Relaxed structures from a DFT study of Mo(NtBu)2(NMe2)2 adsorbed on Ru(0001), with a quarter layer of O in hcp hollows (2×2)

They can include metastable forms and reference structures, such as a clean host or a free molecule. Learned potentials proposed many of the starting structures, and made any amorphous part.

A slab (C12H30MoN4O7Ru112), relaxed in r2SCAN+rVV10 with the first 56 atoms held:
166
Lattice="14.2712 0 0 -7.1356 12.3592 0 0 0 31" pbc="T T F"
Ru 4.077 0.589 5
Ru 11.213 0.589 5
Ru -0.51 1.471 5
Ru 6.626 1.471 5
Ru 2.039 2.354 5
Ru 9.174 2.354 5
Ru 4.587 3.237 5
Ru 11.723 3.237 5
Ru 0 4.12 5
Ru 7.136 4.12 5
Ru 2.548 5.003 5
Ru 9.684 5.003 5
Ru -2.039 5.885 5
Ru 5.097 5.885 5
Ru 0.51 6.768 5
Ru 7.645 6.768 5
Ru -4.077 7.651 5
Ru 3.058 7.651 5
Ru -1.529 8.534 5
Ru 5.607 8.534 5
Ru 1.019 9.416 5
Ru 8.155 9.416 5
Ru -3.568 10.299 5
Ru 3.568 10.299 5
Ru -1.019 11.182 5
Ru 6.116 11.182 5
Ru -5.606 12.065 5
Ru 1.529 12.065 5
Ru 5.606 0.294 7.126
Ru 12.742 0.294 7.126
Ru 1.019 1.177 7.126
Ru 8.155 1.177 7.126
Ru 3.568 2.06 7.126
Ru 10.703 2.06 7.126
Ru -1.019 2.943 7.126
Ru 6.116 2.943 7.126
Ru 1.529 3.825 7.126
Ru 8.665 3.825 7.126
Ru 4.077 4.708 7.126
Ru 11.213 4.708 7.126
Ru -0.51 5.591 7.126
Ru 6.626 5.591 7.126
Ru 2.039 6.474 7.126
Ru 9.174 6.474 7.126
Ru -2.549 7.357 7.126
Ru 4.587 7.357 7.126
Ru 0 8.239 7.126
Ru 7.136 8.239 7.126
Ru -4.587 9.122 7.126
Ru 2.548 9.122 7.126
Ru -2.039 10.005 7.126
Ru 5.097 10.005 7.126
Ru 0.51 10.888 7.126
Ru 7.645 10.888 7.126
Ru -4.077 11.771 7.126
Ru 3.058 11.771 7.126
Ru 4.08 0.582 9.213
Ru 9.176 2.349 9.22
Ru -0.003 4.116 9.209
Ru 5.093 5.894 9.239
Ru -4.083 7.65 9.218
Ru 1.03 9.412 9.24
Ru 6.139 11.205 9.181
Ru 11.218 0.598 9.267
Ru 6.638 1.444 9.28
Ru -0.531 1.487 9.259
Ru 2.054 2.365 9.27
Ru 4.562 3.226 9.267
Ru 11.73 3.211 9.277
Ru 7.154 4.139 9.272
Ru 2.558 4.968 9.268
Ru 9.653 5.008 9.278
Ru -2.029 5.901 9.268
Ru 0.476 6.772 9.266
Ru 7.646 6.763 9.288
Ru 3.085 7.68 9.319
Ru -1.532 8.502 9.263
Ru 5.597 8.488 9.254
Ru 8.165 9.422 9.267
Ru -3.594 10.306 9.278
Ru 3.524 10.282 9.252
Ru -1.002 11.205 9.274
Ru -5.588 12.045 9.258
Ru 1.526 12.066 9.289
Ru 5.111 10.02 11.177
Ru 12.739 0.35 11.328
Ru 1.014 1.167 11.265
Ru 6.117 2.938 11.271
Ru 4.025 4.6 11.338
Ru 11.205 4.706 11.273
Ru -0.562 5.659 11.349
Ru 2.008 6.436 11.286
Ru -0.095 8.173 11.337
Ru -2.04 10.002 11.268
Ru 7.708 10.889 11.333
Ru 5.706 0.271 11.372
Ru 8.102 1.11 11.369
Ru 3.535 2.13 11.37
Ru 10.794 2.054 11.359
Ru -1.075 2.875 11.364
Ru 1.611 3.78 11.353
Ru 8.63 3.919 11.368
Ru 6.713 5.56 11.358
Ru 9.115 6.407 11.367
Ru -2.46 7.333 11.366
Ru 7.115 8.304 11.396
Ru -4.608 9.206 11.358
Ru 0.47 10.969 11.357
Ru -4.137 11.706 11.364
Ru 3.126 11.76 11.397
Ru 4.542 7.433 11.501
Ru 2.636 9.087 11.501
O 4.08 0.572 12.5
O 9.173 2.364 12.498
O -0.004 4.113 12.505
O 5.105 5.763 12.514
O -4.074 7.649 12.5
O 0.903 9.409 12.514
O 6.035 11.083 12.681
H 2.627 5.736 13.201
H 1.219 6.961 13.205
N 3.655 8.338 13.356
N 6.894 8.705 13.583
N 3.558 11.601 13.582
H 12.364 0.572 13.802
C 2.035 6.476 13.778
Mo 4.915 9.794 13.8
H 7.973 10.547 13.815
H 10.767 1.327 13.982
H 6.234 6.722 13.956
H 8.948 9.072 13.985
H 1.688 10.67 13.957
H 8.845 0.066 14.178
C 11.351 0.421 14.176
H 7.969 6.99 14.176
C 7.968 9.52 14.182
C 6.972 7.427 14.312
C 2.283 11.499 14.313
C 2.94 7.515 14.412
H 1.511 5.87 14.519
H 4.498 6.029 14.729
H 1.256 8.853 14.733
H 11.406 0.288 15.263
C 3.936 6.765 15.299
C 2.062 8.396 15.302
H 7.829 9.547 15.269
H 6.821 7.593 15.385
H 2.47 11.372 15.386
N 5.083 9.993 15.532
H 4.623 7.458 15.78
H 2.654 9.17 15.785
H 3.377 6.242 16.078
H 1.619 7.769 16.079
H 13.181 0.036 16.366
H 7.362 11.221 16.408
C 5.412 10.379 16.894
C 6.434 11.523 16.89
H 6.92 8.829 17.175
H 3.71 11.718 17.153
C 5.994 9.169 17.638
H 3.387 10.04 17.625
C 4.137 10.831 17.62
H 5.284 8.342 17.656
H 6.66 11.811 17.919
H 6.214 9.455 18.669
H 4.384 11.076 18.655

A slab (C12H30MoN4O7Ru112), relaxed in r2SCAN+rVV10 with the first 56 atoms held:
166
Lattice="14.2712 0 0 -7.1356 12.3592 0 0 0 31" pbc="T T F"
Ru 4.077 0.589 5
Ru 11.213 0.589 5
Ru -0.51 1.471 5
Ru 6.626 1.471 5
Ru 2.039 2.354 5
Ru 9.174 2.354 5
Ru 4.587 3.237 5
Ru 11.723 3.237 5
Ru 0 4.12 5
Ru 7.136 4.12 5
Ru 2.548 5.003 5
Ru 9.684 5.003 5
Ru -2.039 5.885 5
Ru 5.097 5.885 5
Ru 0.51 6.768 5
Ru 7.645 6.768 5
Ru -4.077 7.651 5
Ru 3.058 7.651 5
Ru -1.529 8.534 5
Ru 5.607 8.534 5
Ru 1.019 9.416 5
Ru 8.155 9.416 5
Ru -3.568 10.299 5
Ru 3.568 10.299 5
Ru -1.019 11.182 5
Ru 6.116 11.182 5
Ru -5.606 12.065 5
Ru 1.529 12.065 5
Ru 5.606 0.294 7.126
Ru 12.742 0.294 7.126
Ru 1.019 1.177 7.126
Ru 8.155 1.177 7.126
Ru 3.568 2.06 7.126
Ru 10.703 2.06 7.126
Ru -1.019 2.943 7.126
Ru 6.116 2.943 7.126
Ru 1.529 3.825 7.126
Ru 8.665 3.825 7.126
Ru 4.077 4.708 7.126
Ru 11.213 4.708 7.126
Ru -0.51 5.591 7.126
Ru 6.626 5.591 7.126
Ru 2.039 6.474 7.126
Ru 9.174 6.474 7.126
Ru -2.549 7.357 7.126
Ru 4.587 7.357 7.126
Ru 0 8.239 7.126
Ru 7.136 8.239 7.126
Ru -4.587 9.122 7.126
Ru 2.548 9.122 7.126
Ru -2.039 10.005 7.126
Ru 5.097 10.005 7.126
Ru 0.51 10.888 7.126
Ru 7.645 10.888 7.126
Ru -4.077 11.771 7.126
Ru 3.058 11.771 7.126
Ru 4.073 0.598 9.24
Ru 9.169 2.353 9.218
Ru 0.01 4.115 9.24
Ru 5.119 5.909 9.181
Ru -4.075 7.645 9.213
Ru 1.02 9.412 9.22
Ru 6.113 11.178 9.209
Ru 11.223 0.604 9.268
Ru -0.543 1.476 9.266
Ru 6.627 1.466 9.288
Ru 2.066 2.383 9.319
Ru 4.577 3.192 9.254
Ru 11.719 3.205 9.262
Ru 7.146 4.125 9.267
Ru 2.505 4.986 9.252
Ru 9.658 5.009 9.278
Ru -2.022 5.908 9.274
Ru 7.664 6.748 9.259
Ru 0.507 6.77 9.289
Ru 3.063 7.66 9.268
Ru -1.517 8.507 9.28
Ru 5.586 8.549 9.26
Ru 8.17 9.428 9.27
Ru -3.593 10.289 9.267
Ru 3.575 10.273 9.277
Ru -1.001 11.201 9.272
Ru -5.597 12.03 9.268
Ru 1.498 12.07 9.278
Ru 4.092 4.724 11.177
Ru 12.69 0.362 11.349
Ru 0.989 1.14 11.286
Ru -1.114 2.876 11.336
Ru 11.212 4.706 11.268
Ru 6.689 5.593 11.332
Ru 4.584 7.413 11.329
Ru 7.13 8.229 11.264
Ru -2.038 10.001 11.271
Ru -4.13 11.663 11.338
Ru 3.05 11.768 11.273
Ru 5.693 0.264 11.358
Ru 8.096 1.11 11.367
Ru 10.791 2.036 11.366
Ru 6.097 3.007 11.396
Ru 8.644 3.909 11.358
Ru -0.549 5.672 11.357
Ru 9.115 6.409 11.364
Ru 2.107 6.463 11.397
Ru -2.449 7.334 11.372
Ru -0.053 8.172 11.369
Ru 2.639 9.116 11.36
Ru -4.62 9.192 11.37
Ru 5.041 9.938 11.364
Ru 7.728 10.842 11.353
Ru 0.476 10.981 11.368
Ru 3.523 2.137 11.501
Ru 1.617 3.79 11.501
O 4.086 0.467 12.514
O 9.178 2.352 12.5
O -0.117 4.112 12.513
O -4.074 7.634 12.5
O 1.018 9.426 12.498
O 6.113 11.176 12.505
O 5.014 5.79 12.68
H 1.611 0.441 13.201
H 0.2 1.662 13.206
N 2.634 3.045 13.356
N 5.878 3.413 13.582
N 2.537 6.302 13.583
C 1.018 1.18 13.778
Mo 3.898 4.498 13.8
H 6.957 5.255 13.804
H 4.207 7.631 13.812
H 5.223 1.428 13.958
H 7.931 3.782 13.985
H 0.667 5.368 13.956
H 2.608 8.388 13.981
H 6.957 1.7 14.178
C 6.951 4.231 14.178
H 0.686 7.124 14.177
C 3.191 7.482 14.18
C 5.959 2.136 14.313
C 1.261 6.198 14.312
C 1.921 2.22 14.412
H 0.495 0.572 14.52
H 3.484 0.741 14.729
H 0.232 3.554 14.733
C 2.918 1.473 15.3
C 1.041 3.1 15.302
H 6.811 4.266 15.264
H 3.237 7.35 15.267
H 5.807 2.303 15.386
H 1.446 6.072 15.385
N 4.07 4.696 15.532
H 3.601 2.168 15.784
H 1.631 3.877 15.782
H 2.36 0.946 16.077
H 0.601 2.473 16.081
H 6.316 5.988 16.366
H 4.968 7.127 16.398
C 4.405 5.081 16.893
C 5.396 6.253 16.886
H 5.967 3.582 17.158
H 2.662 6.362 17.168
H 4.35 3.031 17.63
C 5.029 3.884 17.623
C 3.126 5.493 17.634
H 2.404 4.676 17.651
H 5.647 6.521 17.915
H 5.237 4.165 18.657
H 3.377 5.752 18.664

A slab (C12H30MoN4O7Ru112), relaxed in r2SCAN+rVV10 with the first 56 atoms held:
166
Lattice="14.2712 0 0 -7.1356 12.3592 0 0 0 31" pbc="T T F"
Ru 4.077 0.589 5
Ru 11.213 0.589 5
Ru -0.51 1.471 5
Ru 6.626 1.471 5
Ru 2.039 2.354 5
Ru 9.174 2.354 5
Ru 4.587 3.237 5
Ru 11.723 3.237 5
Ru 0 4.12 5
Ru 7.136 4.12 5
Ru 2.548 5.003 5
Ru 9.684 5.003 5
Ru -2.039 5.885 5
Ru 5.097 5.885 5
Ru 0.51 6.768 5
Ru 7.645 6.768 5
Ru -4.077 7.651 5
Ru 3.058 7.651 5
Ru -1.529 8.534 5
Ru 5.607 8.534 5
Ru 1.019 9.416 5
Ru 8.155 9.416 5
Ru -3.568 10.299 5
Ru 3.568 10.299 5
Ru -1.019 11.182 5
Ru 6.116 11.182 5
Ru -5.606 12.065 5
Ru 1.529 12.065 5
Ru 5.606 0.294 7.126
Ru 12.742 0.294 7.126
Ru 1.019 1.177 7.126
Ru 8.155 1.177 7.126
Ru 3.568 2.06 7.126
Ru 10.703 2.06 7.126
Ru -1.019 2.943 7.126
Ru 6.116 2.943 7.126
Ru 1.529 3.825 7.126
Ru 8.665 3.825 7.126
Ru 4.077 4.708 7.126
Ru 11.213 4.708 7.126
Ru -0.51 5.591 7.126
Ru 6.626 5.591 7.126
Ru 2.039 6.474 7.126
Ru 9.174 6.474 7.126
Ru -2.549 7.357 7.126
Ru 4.587 7.357 7.126
Ru 0 8.239 7.126
Ru 7.136 8.239 7.126
Ru -4.587 9.122 7.126
Ru 2.548 9.122 7.126
Ru -2.039 10.005 7.126
Ru 5.097 10.005 7.126
Ru 0.51 10.888 7.126
Ru 7.645 10.888 7.126
Ru -4.077 11.771 7.126
Ru 3.058 11.771 7.126
Ru 4.079 0.591 9.219
Ru 6.64 1.45 9.249
Ru 9.173 2.345 9.23
Ru -0.003 4.113 9.214
Ru 5.101 5.886 9.219
Ru -4.077 7.649 9.215
Ru 5.582 8.543 9.249
Ru 6.111 11.175 9.23
Ru 11.209 0.58 9.297
Ru -0.536 1.473 9.264
Ru 2.053 2.374 9.27
Ru 4.553 3.245 9.266
Ru 11.729 3.208 9.262
Ru 7.155 4.147 9.262
Ru 2.554 4.973 9.276
Ru 9.657 5.009 9.27
Ru -2.025 5.9 9.268
Ru 7.658 6.74 9.265
Ru 0.48 6.758 9.256
Ru 3.076 7.673 9.257
Ru -1.534 8.503 9.256
Ru 1.027 9.424 9.257
Ru 8.181 9.439 9.267
Ru -3.593 10.303 9.275
Ru 3.548 10.291 9.307
Ru -0.997 11.204 9.257
Ru -5.596 12.035 9.267
Ru 1.527 12.046 9.308
Ru 5.645 0.33 11.309
Ru 1.023 1.175 11.264
Ru 8.088 1.157 11.337
Ru -1.071 2.881 11.34
Ru 6.111 2.961 11.252
Ru 11.21 4.706 11.263
Ru 2.036 6.466 11.267
Ru 4.616 7.394 11.307
Ru -0.092 8.131 11.31
Ru 7.152 8.237 11.253
Ru 5.087 9.934 11.336
Ru -2.044 10.003 11.266
Ru 12.732 0.374 11.353
Ru 10.794 2.058 11.355
Ru 3.527 2.154 11.371
Ru 1.614 3.803 11.372
Ru 8.634 3.929 11.364
Ru 4.019 4.63 11.365
Ru 6.729 5.571 11.371
Ru -0.544 5.661 11.364
Ru 9.12 6.41 11.368
Ru -2.468 7.333 11.365
Ru -4.614 9.203 11.371
Ru 7.762 10.866 11.368
Ru -4.141 11.709 11.363
Ru 2.715 9.027 11.508
Ru 0.394 11.037 11.508
Ru 3.067 11.781 11.514
O 4.057 0.596 12.516
O 9.161 2.384 12.499
O -0.009 4.111 12.508
O 5.104 5.863 12.514
O -4.073 7.648 12.512
O 0.934 9.315 12.534
O 6.153 11.168 12.499
H 2.852 6.543 13.599
H -2.082 10.806 13.59
H 12.688 0.914 13.69
H 11.339 2.091 13.687
N 3.047 8.659 13.664
N -0.017 11.311 13.665
N 3.097 11.814 13.735
H 1.316 7.433 13.848
H 7.704 0.97 13.907
H -0.978 9.42 13.866
H 4.96 9.529 13.906
H 5.948 0.687 13.996
H 4.933 7.751 13.993
Mo 1.896 10.425 13.999
C 2.38 7.42 14.083
C -1.148 10.475 14.085
C 6.934 0.283 14.254
C 11.866 1.334 14.275
C 4.391 8.668 14.253
C 10.93 0.262 14.806
H 9.357 1.73 15.061
H 12.318 1.857 15.122
H 5.463 11.268 15.08
H 2.494 7.276 15.165
H -1.317 10.582 15.164
H 6.997 0.211 15.347
H 4.311 8.72 15.346
C 9.884 0.986 15.66
N 1.668 10.154 15.711
C 4.65 11.691 15.67
H 9.167 0.286 16.082
H 4.053 10.888 16.094
H 0.659 7.746 16.391
H 10.39 1.504 16.477
H -0.642 8.94 16.458
H 5.088 12.269 16.487
C 0.266 8.594 16.951
C 1.305 9.719 17.043
H 2.992 8.359 17.238
H -0.165 11.299 17.314
C 2.552 9.203 17.772
C 0.714 10.901 17.822
H 3.303 9.986 17.87
H 1.447 11.701 17.934
H 0.003 8.252 17.954
H 2.274 8.866 18.772
H 0.414 10.567 18.817

The free adsorbate (C12H30MoN4), relaxed in r2SCAN+rVV10:
47
C12H30MoN4
Mo 0.257 0.299 -0.685
C 1.941 -0.077 2.788
C 0.995 1.025 2.296
C 1.612 2.403 2.563
C -0.357 0.914 3.007
N 0.812 0.877 0.877
H 2.9 -0.011 2.272
H 1.51 -1.059 2.588
H 2.115 0.019 3.862
H 0.946 3.191 2.207
H 1.781 2.548 3.632
H 2.567 2.498 2.043
H -0.798 -0.067 2.825
H -1.044 1.674 2.633
H -0.237 1.048 4.085
C -3.075 -1.257 0.454
C -1.858 -1.972 -0.145
C -1.16 -2.815 0.927
C -2.297 -2.867 -1.31
N -0.942 -0.985 -0.651
H -2.764 -0.61 1.275
H -3.561 -0.641 -0.303
H -3.798 -1.984 0.832
H -0.277 -3.301 0.508
H -0.841 -2.181 1.756
H -1.834 -3.584 1.312
H -2.778 -2.269 -2.085
H -3.003 -3.625 -0.965
H -1.433 -3.369 -1.748
C -1.573 1.711 -2.636
N -0.552 1.833 -1.617
C -0.181 3.213 -1.382
H -1.866 0.67 -2.762
H -2.467 2.294 -2.366
H -1.217 2.089 -3.604
H 0.563 3.28 -0.59
H -1.058 3.809 -1.088
H 0.237 3.672 -2.289
C 3.183 0.065 -1.417
N 1.831 -0.405 -1.634
C 1.773 -1.444 -2.641
H 3.206 0.816 -0.629
H 3.601 0.512 -2.331
H 3.844 -0.765 -1.127
H 0.754 -1.805 -2.76
H 2.415 -2.293 -2.364
H 2.124 -1.073 -3.615

A slab (C12H30MoN4O7Ru112), relaxed in rev-vdW-DF2 with the first 56 atoms held:
166
Lattice="14.3468 0 0 -7.1734 12.4247 0 0 0 31.1643" pbc="T T F"
Ru 4.099 0.592 5.027
Ru 11.272 0.592 5.027
Ru -0.513 1.479 5.027
Ru 6.661 1.479 5.027
Ru 2.05 2.366 5.027
Ru 9.223 2.366 5.027
Ru 4.611 3.254 5.027
Ru 11.785 3.254 5.027
Ru 0 4.142 5.027
Ru 7.174 4.142 5.027
Ru 2.562 5.029 5.027
Ru 9.735 5.029 5.027
Ru -2.05 5.916 5.027
Ru 5.124 5.916 5.027
Ru 0.513 6.804 5.027
Ru 7.686 6.804 5.027
Ru -4.099 7.692 5.027
Ru 3.074 7.692 5.027
Ru -1.537 8.579 5.027
Ru 5.637 8.579 5.027
Ru 1.024 9.466 5.027
Ru 8.198 9.466 5.027
Ru -3.587 10.354 5.027
Ru 3.587 10.354 5.027
Ru -1.024 11.241 5.027
Ru 6.148 11.241 5.027
Ru -5.636 12.129 5.027
Ru 1.537 12.129 5.027
Ru 5.636 0.296 7.164
Ru 12.809 0.296 7.164
Ru 1.024 1.183 7.164
Ru 8.198 1.183 7.164
Ru 3.587 2.071 7.164
Ru 10.76 2.071 7.164
Ru -1.024 2.959 7.164
Ru 6.148 2.959 7.164
Ru 1.537 3.845 7.164
Ru 8.711 3.845 7.164
Ru 4.099 4.733 7.164
Ru 11.272 4.733 7.164
Ru -0.513 5.621 7.164
Ru 6.661 5.621 7.164
Ru 2.05 6.508 7.164
Ru 9.223 6.508 7.164
Ru -2.562 7.396 7.164
Ru 4.611 7.396 7.164
Ru 0 8.283 7.164
Ru 7.174 8.283 7.164
Ru -4.611 9.17 7.164
Ru 2.561 9.17 7.164
Ru -2.05 10.058 7.164
Ru 5.124 10.058 7.164
Ru 0.513 10.946 7.164
Ru 7.686 10.946 7.164
Ru -4.099 11.833 7.164
Ru 3.074 11.833 7.164
Ru 5.146 5.941 9.23
Ru 4.095 0.602 9.289
Ru 11.282 0.606 9.315
Ru -0.545 1.484 9.314
Ru 6.661 1.477 9.335
Ru 9.217 2.365 9.268
Ru 4.603 3.208 9.304
Ru 11.781 3.224 9.309
Ru 0.011 4.137 9.289
Ru 7.182 4.144 9.316
Ru 2.517 5.014 9.303
Ru 9.71 5.035 9.324
Ru -2.034 5.938 9.32
Ru 0.512 6.805 9.336
Ru 7.704 6.787 9.306
Ru -4.097 7.686 9.264
Ru 3.077 7.699 9.316
Ru -1.525 8.554 9.326
Ru 5.617 8.594 9.307
Ru 1.026 9.462 9.27
Ru 8.212 9.476 9.317
Ru -3.611 10.343 9.314
Ru 3.593 10.33 9.322
Ru 6.145 11.238 9.259
Ru -1.008 11.259 9.319
Ru -5.627 12.096 9.315
Ru 1.507 12.134 9.324
Ru 2.076 2.396 9.369
Ru 4.115 4.751 11.237
Ru 0.992 1.145 11.348
Ru 11.27 4.73 11.329
Ru 7.167 8.273 11.328
Ru -2.049 10.054 11.332
Ru 3.067 11.831 11.334
Ru 5.721 0.265 11.415
Ru 12.757 0.361 11.407
Ru 8.14 1.118 11.426
Ru 10.845 2.048 11.424
Ru -1.119 2.896 11.396
Ru 8.692 3.927 11.414
Ru 6.714 5.625 11.387
Ru -0.553 5.7 11.414
Ru 9.164 6.445 11.422
Ru -2.467 7.373 11.43
Ru 4.612 7.444 11.383
Ru -0.052 8.218 11.427
Ru -4.644 9.239 11.429
Ru 2.649 9.167 11.415
Ru 5.069 9.993 11.422
Ru 7.765 10.9 11.411
Ru 0.479 11.035 11.427
Ru -4.149 11.727 11.397
Ru 6.128 3.022 11.465
Ru 2.117 6.498 11.466
Ru 3.54 2.146 11.567
Ru 1.623 3.809 11.567
O 4.112 0.467 12.582
O 9.226 2.365 12.566
O -0.121 4.139 12.582
O -4.097 7.676 12.567
O 1.023 9.476 12.565
O 6.145 11.234 12.572
O 5.038 5.813 12.752
H 1.616 0.429 13.261
H 0.192 1.666 13.261
N 2.642 3.049 13.41
N 5.907 3.417 13.658
N 2.541 6.337 13.657
C 1.018 1.179 13.837
Mo 3.912 4.517 13.868
H 6.99 5.271 13.87
H 4.223 7.672 13.862
H 5.246 1.423 14.035
H 0.66 5.402 14.035
H 7.971 3.788 14.062
H 2.617 8.433 14.059
H 6.993 1.693 14.25
C 3.206 7.52 14.249
C 6.984 4.241 14.252
H 0.682 7.17 14.25
C 5.99 2.135 14.389
C 1.26 6.239 14.389
C 1.924 2.223 14.471
H 0.487 0.568 14.583
H 3.491 0.73 14.791
H 0.227 3.566 14.791
H 6.842 4.282 15.347
H 3.271 7.386 15.343
C 2.923 1.473 15.364
C 1.041 3.107 15.364
H 5.842 2.303 15.471
H 1.448 6.116 15.47
N 4.077 4.709 15.613
H 3.613 2.171 15.85
H 1.636 3.887 15.851
H 2.36 0.944 16.148
H 0.596 2.475 16.148
H 6.355 5.952 16.498
H 5.021 7.126 16.475
C 4.401 5.087 16.983
C 5.419 6.242 16.991
H 2.675 6.415 17.247
H 5.928 3.538 17.259
H 4.283 3.033 17.737
C 4.992 3.873 17.725
H 2.37 4.72 17.72
C 3.117 5.525 17.714
H 5.648 6.523 18.029
H 5.209 4.155 18.765
H 3.363 5.774 18.757

A slab (C12H30MoN4O7Ru112), relaxed in vdW-DF2 with the first 56 atoms held:
166
Lattice="14.7878 0 0 -7.3939 12.8066 0 0 0 32.1222" pbc="T T F"
Ru 4.225 0.61 5.181
Ru 11.619 0.61 5.181
Ru -0.529 1.524 5.181
Ru 6.866 1.524 5.181
Ru 2.113 2.439 5.181
Ru 9.506 2.439 5.181
Ru 4.753 3.354 5.181
Ru 12.147 3.354 5.181
Ru 0 4.269 5.181
Ru 7.394 4.269 5.181
Ru 2.64 5.184 5.181
Ru 10.035 5.184 5.181
Ru -2.113 6.098 5.181
Ru 5.282 6.098 5.181
Ru 0.528 7.013 5.181
Ru 7.922 7.013 5.181
Ru -4.225 7.928 5.181
Ru 3.169 7.928 5.181
Ru -1.584 8.843 5.181
Ru 5.81 8.843 5.181
Ru 1.056 9.757 5.181
Ru 8.45 9.757 5.181
Ru -3.697 10.672 5.181
Ru 3.697 10.672 5.181
Ru -1.056 11.587 5.181
Ru 6.337 11.587 5.181
Ru -5.809 12.502 5.181
Ru 1.584 12.502 5.181
Ru 5.809 0.305 7.384
Ru 13.203 0.305 7.384
Ru 1.056 1.22 7.384
Ru 8.45 1.22 7.384
Ru 3.697 2.135 7.384
Ru 11.09 2.135 7.384
Ru -1.056 3.05 7.384
Ru 6.337 3.05 7.384
Ru 1.584 3.963 7.384
Ru 8.979 3.963 7.384
Ru 4.225 4.878 7.384
Ru 11.619 4.878 7.384
Ru -0.528 5.793 7.384
Ru 6.866 5.793 7.384
Ru 2.113 6.708 7.384
Ru 9.506 6.708 7.384
Ru -2.641 7.623 7.384
Ru 4.753 7.623 7.384
Ru 0 8.537 7.384
Ru 7.394 8.537 7.384
Ru -4.753 9.452 7.384
Ru 2.64 9.452 7.384
Ru -2.113 10.367 7.384
Ru 5.282 10.367 7.384
Ru 0.528 11.282 7.384
Ru 7.922 11.282 7.384
Ru -4.225 12.197 7.384
Ru 3.169 12.197 7.384
Ru 4.223 0.606 9.55
Ru 9.501 2.437 9.546
Ru -0.004 4.267 9.546
Ru 5.285 6.102 9.529
Ru -4.224 7.927 9.542
Ru 1.055 9.753 9.547
Ru 6.335 11.584 9.543
Ru 11.636 0.629 9.608
Ru -0.565 1.524 9.607
Ru 6.865 1.523 9.638
Ru 2.128 2.454 9.601
Ru 4.74 3.344 9.606
Ru 12.153 3.318 9.606
Ru 7.399 4.272 9.617
Ru 2.632 5.17 9.603
Ru 10.005 5.192 9.61
Ru -2.091 6.125 9.613
Ru 0.527 7.016 9.641
Ru 7.937 6.989 9.602
Ru 3.17 7.932 9.621
Ru -1.57 8.81 9.618
Ru 5.782 8.854 9.606
Ru 8.468 9.777 9.61
Ru 3.706 10.641 9.611
Ru -3.73 10.673 9.612
Ru -1.038 11.612 9.613
Ru -5.803 12.464 9.612
Ru 1.546 12.512 9.616
Ru 1.048 1.209 11.672
Ru 1.672 3.928 11.75
Ru 4.165 4.809 11.697
Ru 11.62 4.876 11.671
Ru 7.391 8.534 11.672
Ru -2.114 10.366 11.677
Ru 3.163 12.195 11.674
Ru 5.905 0.276 11.777
Ru 13.162 0.392 11.781
Ru 8.384 1.142 11.784
Ru 11.197 2.108 11.78
Ru 3.648 2.214 11.763
Ru -1.143 2.957 11.766
Ru 6.305 3.117 11.836
Ru 8.96 4.064 11.764
Ru 6.964 5.798 11.756
Ru -0.571 5.889 11.774
Ru 9.435 6.633 11.776
Ru 2.177 6.668 11.84
Ru -2.533 7.599 11.786
Ru 4.741 7.715 11.761
Ru -0.068 8.465 11.788
Ru 2.743 9.446 11.771
Ru -4.79 9.541 11.786
Ru 5.214 10.282 11.779
Ru 8.02 11.253 11.787
Ru 0.487 11.391 11.782
Ru -4.307 12.099 11.777
O 4.199 0.588 12.898
O 9.512 2.437 12.905
O -0.02 4.244 12.881
O -4.225 7.916 12.913
O 1.054 9.768 12.907
O 6.329 11.578 12.917
O 5.247 6.052 13.005
N 6.098 3.536 14.207
N 2.629 6.42 14.229
H 1.24 1.565 14.281
H 7.293 5.322 14.372
H 4.148 7.938 14.382
H 8.216 3.804 14.453
H 2.481 8.546 14.501
H 5.33 1.576 14.579
H 0.885 5.25 14.647
H 7.092 1.718 14.732
C 7.282 4.296 14.735
Mo 4.181 4.748 14.678
H 0.64 7.003 14.768
C 3.152 7.723 14.764
C 6.134 2.216 14.918
H 0.381 2.956 14.965
C 1.341 6.182 14.961
N 3.08 3.412 15.106
C 0.994 2.09 15.213
H 3.401 0.711 15.328
H 0.41 1.407 15.836
H 7.239 4.325 15.828
H 3.21 7.675 15.855
H 6.04 2.368 16
C 2.294 2.499 15.954
H 1.525 6.148 16.042
N 4.783 5.462 16.188
C 3.125 1.22 16.251
H 4.03 1.462 16.81
H 2.519 0.54 16.854
H 7.151 6.587 16.886
H 5.887 7.825 16.857
H 1.341 4.101 17.111
C 1.931 3.2 17.289
C 6.274 6.968 17.412
C 5.184 5.867 17.535
H 2.834 3.474 17.835
H 6.631 4.236 17.815
H 3.576 7.335 17.838
H 1.344 2.522 17.913
C 5.743 4.636 18.304
H 3.152 5.693 18.349
C 3.956 6.428 18.308
H 4.995 3.844 18.363
H 6.584 7.306 18.404
H 6.016 4.932 19.32
H 4.255 6.674 19.33
